Relaxed point defects in Ba9Sb2V4O24 (P-3m1)

Each is one defect in a periodic cell, named by the atoms that it adds and removes. Nearby atoms may have rearranged, and its site needn't be the most stable one. Unless it was free, the lattice is the bulk crystal's, which may come from another functional.

One O vacancy (Ba27O71Sb6V12), relaxed in r2SCAN:
116
Lattice="-8.8278 -5.0967 0 8.8278 -5.0967 0 0 0 21.3612" pbc="T T T"
Ba -0.056 -10.035 0.035
Ba 2.778 -5.127 0.035
O -2.699 -8.627 0.296
O -5.518 -3.61 0.287
O 0.236 -3.543 0.296
Sb -0.186 -6.689 1.534
Sb -5.722 -6.801 1.569
Sb -2.856 -1.837 1.569
O 4.393 -6.088 2.133
O -7.244 -5.857 2.133
O -4.11 -6.095 2.237
O -2.662 -3.586 2.237
O 2.998 -3.455 2.246
O -1.394 -0.868 2.246
O -0.022 -8.465 2.29
O 1.435 -5.941 2.29
Ba 2.731 -8.372 2.793
Ba 5.897 -3.535 2.857
Ba 0.124 -3.34 2.857
Ba 0.005 -10.163 4.423
Ba 2.919 -5.116 4.423
Ba -3.026 -5.048 4.462
O -1.462 -7.561 4.957
O 4.469 -7.61 4.966
O -5.888 -5.163 4.966
O 5.848 -5.166 5.019
O -0.069 -5.147 4.957
O 1.513 -2.482 5.019
O 1.358 -7.58 5.128
O -1.553 -2.488 5.077
O 4.321 -2.508 5.077
V -5.91 -6.767 5.595
V -0.078 -6.75 5.581
V 5.848 -6.788 5.595
O -0.13 -10.102 7.022
O 2.799 -5.03 7.022
O -3.087 -5.013 7.05
Ba -2.907 -8.482 7.16
Ba -5.824 -3.433 7.16
Ba 0.007 -3.435 7.16
O 5.747 -6.781 7.286
O -5.967 -6.683 7.286
O -0.218 -6.67 7.268
V -0.044 -10.163 8.714
V -2.991 -5.069 8.743
V 2.894 -5.073 8.714
O -1.438 -9.361 9.326
O 1.374 -9.355 9.258
O -2.978 -6.703 9.28
O 2.904 -6.706 9.258
O -1.57 -4.263 9.28
O 1.503 -4.268 9.326
O 4.318 -4.269 9.25
O -0.029 -1.605 9.25
O -4.382 -4.266 9.353
Ba -0.034 -6.776 9.878
Ba 5.849 -6.77 9.884
Ba 2.902 -1.68 9.884
Ba -2.977 -8.473 11.484
Ba 2.906 -8.473 11.487
Ba -0.036 -3.379 11.484
O -0.018 -8.557 12.056
O -4.367 -5.903 12.061
O -1.551 -5.9 12.093
O 1.517 -5.9 12.056
O 4.331 -5.899 12.092
O 7.404 -5.903 12.053
O -2.957 -3.46 12.061
O 2.929 -3.46 12.053
O 1.39 -0.801 12.092
V -2.967 -5.083 12.634
V 2.916 -5.081 12.633
V 8.801 -5.082 12.633
O 2.844 -8.438 14.076
O -0.067 -3.353 14.076
O 5.813 -3.362 14.076
Ba 0.038 -6.818 14.21
Ba -2.909 -1.71 14.205
Ba 2.969 -1.723 14.205
O -3.01 -5.058 14.326
O 8.752 -5.059 14.325
O 2.872 -5.05 14.325
V 2.926 -8.485 15.769
V -0.009 -3.391 15.77
V 5.875 -3.393 15.77
O -1.539 -7.683 16.319
O 4.343 -7.673 16.307
O -5.896 -5.021 16.307
O -0.001 -5.019 16.319
O 5.877 -5.021 16.322
O 1.402 -2.58 16.322
O -4.344 -7.682 16.383
O 1.539 -7.684 16.4
O -1.404 -2.59 16.383
Ba 0.005 -10.187 16.941
Ba -2.922 -5.109 16.93
Ba 2.94 -5.104 16.941
Ba 5.882 -6.789 18.503
Ba 2.935 -1.699 18.503
Ba 0.016 -6.805 18.568
O -4.376 -4.269 19.023
O 1.521 -4.263 19.073
O 7.395 -4.282 19.073
O -2.881 -6.751 19.177
O 3.004 -6.747 19.184
O -7.368 -4.325 19.184
O -1.479 -4.323 19.177
O 4.368 -4.319 19.193
O 0.039 -1.624 19.193
Sb -5.859 -3.413 19.805
Sb 0.024 -3.391 19.796
Sb 5.891 -3.422 19.796
O 0.506 -7.088 21.123
O -5.544 -6.882 21.063
O -2.697 -1.951 21.063
Ba -3.076 -5.02 21.252
